Relaxed structures from a DFT study of the aqueous cleavage of the Si-O bond of Si(OH)F2-OSiH3 (a cluster model of SiO2) by water (helped by H2PO4⁻); 3 further explicit waters

They can include metastable forms and fragments. Learned potentials proposed many of the starting structures.

The reactants' complex (2 F, 14 H, 10 O, 1 P and 2 Si atoms, charge -1, singlet), relaxed in B3LYP-D4 in a continuum of water:
29
pbc="F F F"
O -1.821 0.676 -1.042
Si -0.891 0.194 -2.249
F -0.477 -1.347 -2.071
F -1.763 0.219 -3.59
O 0.425 1.049 -2.529
Si 1.725 1.992 -2.135
O -1.712 -2.869 1.103
O -1.263 -0.189 1.251
P 0.077 0.325 1.774
O 0.64 -0.422 2.943
O 1.104 0.378 0.554
O -0.063 1.861 2.155
O 1.844 -2.018 -0.239
O 0.888 -3.081 2.097
O -1.39 3.179 0.264
H -1.635 0.304 -0.088
H 2.098 2.725 -3.367
H 2.849 1.133 -1.709
H 1.354 2.955 -1.077
H -2.427 -3.088 1.718
H -0.775 3.732 -0.242
H 0.877 -2.19 2.519
H 1.543 -2.52 0.563
H 1.411 -0.529 0.234
H -0.554 2.404 1.465
H -0.044 -3.185 1.796
H -1.605 -1.886 1.17
H -1.609 2.434 -0.335
H 1.198 -2.235 -0.93

The products' complex (2 F, 14 H, 10 O, 1 P and 2 Si atoms, charge -1, singlet), relaxed in B3LYP-D4 in a continuum of water:
29
pbc="F F F"
O -1.502 0.78 1.752
Si -0.445 -0.063 2.609
F -1.156 -1.324 3.303
F -0.017 0.838 3.864
O 0.34 2.724 -0.436
Si 0.068 3.788 0.804
O 1.785 -2.897 -1.784
O -1.621 -1.757 -0.85
P -1.118 -0.472 -1.627
O -2.102 -0.403 -2.891
O 0.314 -0.634 -2.065
O -1.434 0.777 -0.832
O 0.22 -3.038 0.467
O 1.966 0.466 -0.179
O 0.841 -0.642 1.846
H -1.523 0.725 0.744
H 0.826 5.021 0.487
H 0.56 3.243 2.094
H -1.378 4.1 0.926
H 1.557 -3.551 -2.462
H 1.243 -2.097 -1.999
H 0.874 -3.126 -0.267
H -0.344 2.024 -0.634
H 1.471 0.018 -0.909
H -1.989 -1.134 -3.522
H -0.912 -2.265 -0.322
H 1.608 1.38 -0.213
H 1.299 -0.161 1.064
H 0.57 -2.318 1.031

An intermediate (2 F, 14 H, 10 O, 1 P and 2 Si atoms, charge -1, singlet), relaxed in B3LYP-D4 in a continuum of water:
29
pbc="F F F"
O 2.51 -1.225 1.711
Si 1.302 -0.754 0.677
F 0.802 -2.429 0.504
F 1.807 0.863 0.865
O 1.464 -0.628 -0.973
Si 1.302 -1.714 -2.212
O -0.085 1.675 -1.767
O -1.786 0.194 -0.569
P -1.67 0.067 0.99
O -2.048 1.289 1.747
O -2.616 -1.126 1.361
O -0.212 -0.381 1.318
O 0.156 4.049 -0.473
O -1.734 -3.355 0.365
O 0.234 2.867 1.986
H 2.547 -2.18 1.864
H 1.603 -0.967 -3.456
H -0.079 -2.246 -2.29
H 2.263 -2.833 -2.07
H 0.019 2.559 -1.325
H 0.721 1.168 -1.554
H -1.14 0.842 -1.044
H -2.34 -2.022 0.961
H 0.15 3.712 0.46
H -0.647 4.586 -0.555
H -0.781 -3.114 0.346
H -1.987 -3.459 -0.565
H 0.871 2.179 1.707
H -0.625 2.385 1.99

An intermediate (2 F, 14 H, 10 O, 1 P and 2 Si atoms, charge -1, singlet), relaxed in B3LYP-D4 in a continuum of water:
29
pbc="F F F"
O -1.03 -1.192 0.411
Si 0.04 -1.828 -0.716
F 1.285 -2.696 -0.117
F -0.892 -3.239 -0.877
O -0.046 -1.484 -2.323
Si -0.771 -2.139 -3.653
O -0.57 -1.571 3.325
O 0.524 3.055 2.337
P 0.302 1.577 2.25
O -0.117 1.057 3.704
O -0.985 1.342 1.324
O 1.435 0.716 1.733
O 1.082 -0.345 -0.524
O 0.903 3.944 -0.227
O 0.502 1.799 -1.868
H -1.854 -1.694 0.511
H -0.25 -3.501 -3.922
H -0.448 -1.255 -4.797
H -2.243 -2.197 -3.478
H 0.214 -2.114 3.501
H -0.642 -1.545 2.351
H -0.273 0.069 3.697
H -1.071 0.411 0.984
H 1.263 0.033 0.422
H 0.828 0.462 -1.086
H 1.819 4.254 -0.3
H 0.797 3.676 0.722
H -0.435 1.824 -2.116
H 0.634 2.58 -1.267

An intermediate (2 F, 14 H, 10 O, 1 P and 2 Si atoms, charge -1, singlet), relaxed in B3LYP-D4 in a continuum of water:
29
pbc="F F F"
O 2.206 -1.703 2.497
Si 1.483 -0.881 1.239
F -0.099 -1.454 1.816
F 3 -0.34 0.727
O 1.21 -1.65 -0.227
Si 0.213 -2.89 -0.68
O -2.662 -0.834 1.343
O -0.917 3.153 -0.997
P -1.928 1.957 -0.878
O -1.732 1.45 0.607
O -1.466 0.801 -1.839
O -3.312 2.376 -1.194
O 0.965 0.706 1.365
O 1.061 0.375 -2.183
O 1.557 2.527 -0.484
H 1.58 -2.173 3.066
H -1.199 -2.449 -0.77
H 0.663 -3.324 -2.024
H 0.32 -4.027 0.265
H -2.985 -1.362 0.596
H -1.767 -1.192 1.539
H -2.19 0.57 0.847
H -0.464 0.626 -1.946
H 1.478 1.899 0.286
H 0.002 0.854 1.381
H 1.274 -0.354 -1.562
H 1.451 1.173 -1.766
H 0.057 2.959 -0.786
H 2.203 3.206 -0.238

An intermediate (2 F, 14 H, 10 O, 1 P and 2 Si atoms, charge -1, singlet), relaxed in B3LYP-D4 in a continuum of water:
29
pbc="F F F"
O -1.2 -0.699 2.009
Si 0.417 -0.515 2.133
F 0.584 -1.763 3.222
F 0.998 0.59 3.189
O 0.294 1.094 0.935
Si 0.609 2.699 1.327
O 0.456 -3.195 -0.456
O -1.26 -1.682 -1.727
P -0.649 -0.33 -2.292
O -1.659 0.03 -3.486
O 0.749 -0.542 -2.79
O -0.844 0.799 -1.299
O -2.888 0.804 0.485
O 2.674 0.018 -1.003
O 1.48 -1.163 1.063
H -1.758 -0.08 1.477
H 2.036 2.851 1.68
H -0.256 3.124 2.447
H 0.294 3.48 0.11
H 0.877 -2.547 0.16
H 0.015 -3.843 0.114
H -2.26 0.87 -0.275
H -0.122 0.929 0.002
H 1.994 -0.138 -1.712
H -1.627 -0.593 -4.231
H -0.604 -2.28 -1.241
H 2.783 0.98 -0.962
H 1.875 -0.614 0.329
H -3.009 1.715 0.791
